Relaxed point defects in La2SiO5 (P21/c)

Each is one defect in a periodic cell, named by the atoms that it adds and removes. Nearby atoms may have rearranged, and its site needn't be the most stable one. Unless it was free, the lattice is the bulk crystal's, which may come from another functional.

One interstitial Cu atom (CuLa16O40Si8, charge +1), loosely relaxed in r2SCAN:
65
Lattice="7.0438 0 6.6382 2.2628 7.5914 -6.6484 -2.2628 7.5914 6.6484" pbc="T T T"
La 1.936 8.56 -4.986
O 4.221 8.139 -4.139
O 2.291 6.605 -3.362
Si 3.845 7 -3.01
La 0.736 2.862 -1.781
La 0.701 10.449 -1.746
O 3.987 7.821 -1.598
O 3.061 3.253 -0.854
O 3.028 10.835 -0.855
La 5.707 6.103 -0.624
Cu 7.228 8.371 -0.59
O 5.687 9.604 -0.384
O 1.159 8.555 -0.315
O 1.103 4.75 -0.037
O 1.143 12.406 -0.012
Si 2.646 4.338 0.321
O 8.068 6.749 0.269
Si 2.7 11.97 0.301
O 3.608 5.623 0.432
La 3.399 8.754 0.643
La -0.419 8.54 1.548
O 5.333 7.268 1.638
O 2.777 3.472 1.7
O 2.852 11.115 1.693
O 1.869 8.137 2.44
La 4.756 4.97 2.736
La 4.768 12.596 2.699
O 4.486 9.392 2.933
O 4.546 1.923 2.995
Si 5.5 8.145 3.019
O 0.01 10.462 2.997
O 0.033 2.851 3.055
O -0.003 6.589 3.299
O 7.051 8.588 3.343
O 7.044 4.768 3.616
Si 1.552 7.014 3.609
O 2.554 5.763 3.685
O 7.011 12.384 3.663
O 2.54 13.296 3.71
La 2.28 10.179 3.922
La 2.278 2.642 3.968
O 5.185 7.038 4.206
O 4.21 4.17 5.003
O 1.675 7.885 4.992
O 4.179 11.552 4.982
La 7.471 6.636 5.114
La 3.643 6.504 6.038
O 3.444 9.386 6.307
Si 4.374 3.331 6.38
O -1.09 8.569 6.372
Si 4.371 10.697 6.377
O 5.901 2.785 6.66
O 5.946 10.385 6.689
O 1.444 5.634 7.019
O 5.902 6.635 6.972
La 1.152 8.772 7.29
O 3.988 11.809 7.541
O 4.05 4.384 7.576
O 3.045 7.309 8.369
La 6.324 12.35 8.415
La 6.355 4.778 8.453
Si 3.226 8.212 9.723
O 4.799 8.575 10.028
O 2.846 7.146 10.938
La 5.259 6.649 11.756

One interstitial Cu atom (CuLa16O40Si8, charge +3), loosely relaxed in r2SCAN:
65
Lattice="7.0438 0 6.6382 2.2628 7.5914 -6.6484 -2.2628 7.5914 6.6484" pbc="T T T"
O 3.949 8.148 -4.267
O 2.136 6.604 -3.252
Si 3.67 7.035 -3.032
La 0.681 2.914 -1.834
O 4.063 7.792 -1.694
La 0.711 10.385 -1.743
O 3.023 3.351 -0.909
O 3.038 10.805 -0.891
La 5.96 6.511 -0.565
O 5.673 9.474 -0.378
O 1.131 8.526 -0.281
O 1.102 4.804 -0.024
O 1.078 12.288 0.004
Si 2.684 4.492 0.25
O 3.634 5.789 0.305
O 8.172 6.651 0.313
Si 2.607 11.816 0.305
La 3.388 8.669 0.622
O 6.261 4.377 0.867
Cu 2.312 14.372 1.318
O 2.914 3.638 1.647
La -0.465 8.526 1.572
La 8.634 8.545 1.613
O 5.378 7.345 1.7
O 2.823 10.971 1.666
O 1.888 8.064 2.436
La 4.752 5.066 2.704
La 4.851 12.391 2.716
O 4.416 1.761 3.004
O 0.036 2.777 2.996
O 4.521 9.497 3.006
O -0.034 10.397 3.014
O 2.418 13.467 3.01
Si 5.462 8.203 3.099
O -0.018 6.596 3.337
O 7.023 8.59 3.421
Si 1.557 6.972 3.637
O 7.039 12.29 3.639
O 7.007 4.695 3.656
O 2.491 5.655 3.724
La 2.264 10.098 3.901
La 2.299 2.735 3.952
O 5.103 7.068 4.237
O 5.1 14.507 4.16
O 4.098 11.804 4.941
O 4.248 4.046 4.968
O 1.82 7.865 4.993
La 7.401 6.63 5.155
La 3.63 6.375 6.04
O 3.446 9.607 6.179
Si 4.393 3.158 6.341
Si 4.373 10.916 6.3
O -0.542 7.859 6.602
O 5.911 10.475 6.627
O 5.961 2.722 6.65
O 5.851 6.61 6.999
O 1.223 5.61 7.074
La 1.483 9.148 7.28
O 4.048 4.267 7.52
O 3.054 7.333 8.264
La 6.381 4.74 8.427
La 6.313 12.313 8.423
Si 3.174 8.098 9.718
O 4.71 8.552 10.104
La 5.188 6.545 11.682

One interstitial Cu atom (CuLa16O40Si8, charge -1), loosely relaxed in r2SCAN:
65
Lattice="7.0438 0 6.6382 2.2628 7.5914 -6.6484 -2.2628 7.5914 6.6484" pbc="T T T"
O 2.262 6.588 -3.412
Si 3.798 7.032 -3.081
La 0.636 10.438 -1.852
La 0.718 2.849 -1.805
O 3.93 7.853 -1.663
O 3.009 3.262 -0.909
O 2.975 10.86 -0.914
La 5.876 6.389 -0.657
O 5.561 9.615 -0.446
O 1.162 8.574 -0.334
O 1.11 4.762 -0.009
O 1.105 12.374 -0.018
Si 2.669 4.366 0.271
O 3.654 5.633 0.318
O 8.118 6.663 0.274
Si 2.671 11.972 0.259
La 3.363 8.768 0.59
La -0.455 8.563 1.506
La 8.76 8.626 1.517
O 2.829 3.498 1.648
O 5.359 7.233 1.632
O 2.914 11.108 1.647
Cu 6.107 10.133 2.093
O 1.881 0.582 2.434
O 1.814 8.176 2.378
La 4.761 12.719 2.641
La 4.764 4.862 2.678
O 4.527 1.938 2.921
O 0.025 2.858 3.009
O 0.036 10.469 2.957
Si 5.481 7.965 3.091
O -0.041 6.609 3.234
O 4.355 9.129 3.162
Si 1.501 7.051 3.542
O 7.034 8.325 3.543
O 7.046 4.708 3.592
O 2.528 5.822 3.609
O 2.546 13.37 3.637
O 7.008 12.528 3.663
La 2.236 2.618 3.935
La 2.257 10.221 3.909
O 5.181 6.775 4.182
O 4.102 4.084 4.866
O 1.611 7.916 4.938
O 4.188 11.67 4.912
La 7.502 6.582 5.128
La 3.598 6.482 5.919
O 3.335 9.551 6.247
Si 4.317 3.297 6.312
Si 4.339 10.808 6.302
O -1.153 8.601 6.364
O 5.907 2.91 6.479
O 5.888 10.383 6.611
O 5.9 6.693 6.925
O 1.347 5.689 6.968
O 3.989 4.621 7.294
La 1.103 8.793 7.251
O 4.017 11.928 7.468
O 3.044 7.383 8.279
La 6.227 4.741 8.391
La 6.312 12.361 8.376
Si 3.219 8.242 9.669
O 4.784 8.619 9.975
O 2.853 7.148 10.845
La 5.211 6.682 11.747

One interstitial Cu atom (CuLa16O40Si8, charge -3), loosely relaxed in r2SCAN:
65
Lattice="7.0438 0 6.6382 2.2628 7.5914 -6.6484 -2.2628 7.5914 6.6484" pbc="T T T"
O 4.176 8.144 -4.178
O 2.238 6.535 -3.527
Si 3.73 7.012 -3.074
La 0.7 2.854 -1.777
O 3.588 7.791 -1.65
La 0.53 6.645 -1.492
O 5.816 8.962 -0.99
O 3.013 3.275 -0.919
O 3.024 10.854 -0.862
La 5.863 6.512 -0.68
O 1.157 8.623 -0.285
O 1.112 4.75 -0.025
O 1.105 12.37 0.012
Si 2.668 4.356 0.275
O 8.109 6.658 0.269
Si 2.668 11.963 0.301
O 3.656 5.612 0.373
La 3.451 8.811 0.603
O 6.256 4.364 0.85
La -0.396 8.559 1.513
La 8.715 8.65 1.533
O 2.812 3.471 1.641
O 5.347 7.231 1.647
O 2.841 11.109 1.699
Cu 6.106 10.29 1.921
O 1.904 8.167 2.405
La 4.748 4.834 2.728
La 4.829 12.708 2.686
O 4.603 2.05 2.933
O 0.054 2.826 3.031
O 0.046 10.48 2.978
Si 5.487 7.979 3.091
O 4.444 9.214 3.139
O 0.004 6.637 3.234
O 7.049 8.288 3.501
O 7.003 4.704 3.628
O 2.543 5.771 3.604
Si 1.554 7.035 3.555
O 2.512 13.389 3.726
O 7.103 12.569 3.817
La 2.208 2.585 3.912
La 2.28 10.234 3.919
O 5.151 6.799 4.182
La 7.631 10.461 4.733
O 4.211 11.698 4.936
O 1.647 7.892 4.955
O 3.894 3.941 5.147
La 3.623 6.361 6.013
O 3.285 9.622 6.241
Si 4.158 2.767 6.346
Si 4.315 10.848 6.325
O 5.85 2.746 6.425
O -1.112 8.632 6.395
O 5.851 10.386 6.645
O 6.008 6.751 6.872
O 1.324 5.694 7.013
La 1.125 8.782 7.251
O 4.1 5.022 7.696
O 3.005 7.507 8.256
La 6.201 4.723 8.397
La 6.285 12.35 8.361
Si 3.233 8.302 9.666
O 4.808 8.649 9.967
O 2.906 7.143 10.79
La 5.237 6.714 11.781

One interstitial Cu atom (CuLa16O40Si8, charge -2, atomic moments summing to 0.5 μB), loosely relaxed in r2SCAN:
65
Lattice="7.0438 0 6.6382 2.2628 7.5914 -6.6484 -2.2628 7.5914 6.6484" pbc="T T T"
O 4.166 8.169 -4.178
O 2.235 6.546 -3.538
Si 3.725 7.028 -3.077
La 0.721 2.85 -1.786
La 0.628 10.447 -1.847
O 3.596 7.822 -1.661
La 0.511 6.637 -1.504
O 5.829 8.985 -0.97
O 3.016 3.286 -0.915
O 3.026 10.839 -0.856
La 5.879 6.5 -0.673
O 1.142 8.614 -0.278
O 1.113 4.767 -0.031
O 1.11 12.348 -0.012
Si 2.668 4.371 0.278
O 8.135 6.653 0.259
Si 2.672 11.956 0.305
O 3.654 5.632 0.377
La 3.404 8.768 0.584
La -0.404 8.566 1.528
La 8.761 8.62 1.51
O 2.808 3.483 1.645
O 5.337 7.227 1.664
O 2.856 11.119 1.709
Cu 5.893 10.205 1.818
O 1.918 8.144 2.417
La 4.758 4.841 2.721
La 4.778 12.79 2.695
O 4.617 2.072 2.955
O 0.008 2.828 3.02
O 0.054 10.479 2.978
Si 5.5 7.978 3.101
O 4.53 9.283 3.119
O 0.005 6.61 3.233
O 7.055 8.351 3.48
O 7.01 4.72 3.626
O 2.547 5.747 3.633
Si 1.556 7.012 3.566
O 2.514 13.414 3.725
O 7.058 12.486 3.793
La 2.21 2.61 3.917
La 2.276 10.219 3.922
O 5.154 6.83 4.208
O 4.198 11.698 4.925
O 1.655 7.874 4.961
O 3.895 3.944 5.185
La 3.621 6.343 6.032
O 3.292 9.614 6.229
Si 4.224 2.77 6.346
Si 4.317 10.846 6.317
O 5.899 2.763 6.436
O -1.111 8.594 6.376
O 5.854 10.384 6.64
O 5.998 6.738 6.889
O 1.328 5.686 7.019
La 1.128 8.795 7.238
O 3.997 11.953 7.496
O 4.073 5.007 7.729
O 2.983 7.517 8.269
La 6.291 12.337 8.345
La 6.19 4.743 8.377
Si 3.241 8.319 9.674
O 4.824 8.639 9.962
O 2.922 7.158 10.803
La 5.243 6.681 11.754

One interstitial Cu atom (CuLa16O40Si8, atomic moments summing to 0.6 μB), loosely relaxed in r2SCAN:
65
Lattice="7.0438 0 6.6382 2.2628 7.5914 -6.6484 -2.2628 7.5914 6.6484" pbc="T T T"
La 1.761 8.594 -5.132
O 2.248 6.6 -3.398
Si 3.784 7.046 -3.072
La 0.718 2.852 -1.817
La 0.661 10.438 -1.821
O 3.933 7.888 -1.67
O 3.011 3.274 -0.926
O 2.991 10.832 -0.892
La 5.877 6.405 -0.642
O 5.617 9.567 -0.365
O 1.139 8.557 -0.332
O 1.106 4.779 -0.041
O 1.116 12.371 -0.04
Si 2.665 4.382 0.249
O 3.645 5.653 0.314
O 8.127 6.651 0.274
Si 2.673 11.957 0.27
La 3.351 8.741 0.574
La -0.454 8.549 1.512
O 2.813 3.51 1.628
O 5.349 7.218 1.636
O 2.886 11.109 1.665
Cu 6.066 10.259 2.095
O 1.877 0.578 2.425
O 1.867 8.152 2.405
La 4.746 4.883 2.661
La 4.681 12.78 2.678
O 4.521 1.96 2.927
O 0.038 2.851 3.02
O 4.525 9.304 2.984
O 0.034 10.449 2.953
Si 5.493 7.993 3.059
O -0.035 6.614 3.242
O 7.038 8.375 3.47
O 7.015 4.735 3.588
O 2.505 5.759 3.631
Si 1.518 7.024 3.561
O 6.977 12.466 3.633
O 2.525 13.38 3.661
La 2.232 2.624 3.925
La 2.254 10.213 3.904
O 5.104 6.893 4.195
O 4.121 4.092 4.899
O 4.187 11.678 4.908
O 1.656 7.883 4.956
La 7.462 6.591 5.109
La 3.577 6.42 5.969
O 3.338 9.557 6.222
Si 4.352 3.25 6.278
O -1.137 8.587 6.334
Si 4.339 10.814 6.298
O 5.924 2.877 6.508
O 5.888 10.386 6.617
O 5.855 6.642 6.937
O 1.372 5.659 6.984
La 1.108 8.811 7.236
O 3.968 4.412 7.423
O 4.011 11.931 7.468
O 3.023 7.391 8.282
La 6.281 4.74 8.401
La 6.315 12.363 8.376
Si 3.212 8.262 9.667
O 4.78 8.621 9.962
O 2.844 7.162 10.842
La 5.195 6.673 11.733

One interstitial Cu atom (CuLa16O40Si8, charge +2, atomic moments summing to 0.9 μB), loosely relaxed in r2SCAN:
65
Lattice="7.0438 0 6.6382 2.2628 7.5914 -6.6484 -2.2628 7.5914 6.6484" pbc="T T T"
O 4.285 7.875 -4.361
O 2.224 6.624 -3.39
Si 3.808 6.907 -3.072
La 0.695 2.85 -1.76
O 4.017 7.879 -1.78
La 0.686 10.397 -1.806
O 3.034 3.36 -0.873
O 2.963 10.864 -0.941
La 5.859 6.387 -0.629
O 5.559 9.571 -0.355
O 1.133 8.549 -0.313
O 1.077 4.792 -0.037
O 1.208 12.586 0.03
Si 2.653 4.491 0.276
O 3.57 5.811 0.331
O 8.091 6.605 0.267
Si 2.683 11.867 0.291
La 3.38 8.667 0.628
O 6.217 4.317 0.877
La -0.445 8.547 1.568
La 8.738 8.513 1.551
O 2.779 10.974 1.629
O 2.856 3.64 1.672
O 5.347 7.316 1.673
O 1.843 8.151 2.477
La 4.729 5.03 2.738
La 4.773 12.483 2.707
O 4.463 1.883 2.957
O 0.035 2.753 2.977
O 4.479 9.456 2.973
O -0.04 10.425 3.049
Si 5.462 8.189 3.058
O -0.04 6.602 3.324
O 7.021 8.606 3.373
O 7.008 12.307 3.605
O 7.013 4.705 3.672
O 2.521 5.786 3.742
Si 1.512 7.041 3.661
O 2.427 13.159 3.675
La 2.256 10.235 3.911
La 2.276 2.615 3.965
O 5.034 14.609 4.118
O 5.15 7.064 4.225
O 4.183 4.073 4.966
O 4.274 11.724 4.969
La 7.443 6.637 5.109
O 1.669 7.903 5.055
La 3.641 6.442 6.029
O 3.457 9.557 6.203
Si 4.406 10.849 6.34
Si 4.328 3.216 6.358
O -1.023 8.289 6.463
O 5.881 2.75 6.663
O 5.959 10.464 6.701
O 5.89 6.63 6.972
O 1.363 5.592 7.163
La 1.384 9.104 7.28
Cu -0.264 6.745 7.378
O 4.025 4.351 7.519
O 3.073 7.402 8.236
La 6.354 4.739 8.406
La 6.262 12.328 8.456
Si 3.164 8.183 9.668
O 4.708 8.587 10.062
La 5.04 6.615 11.597
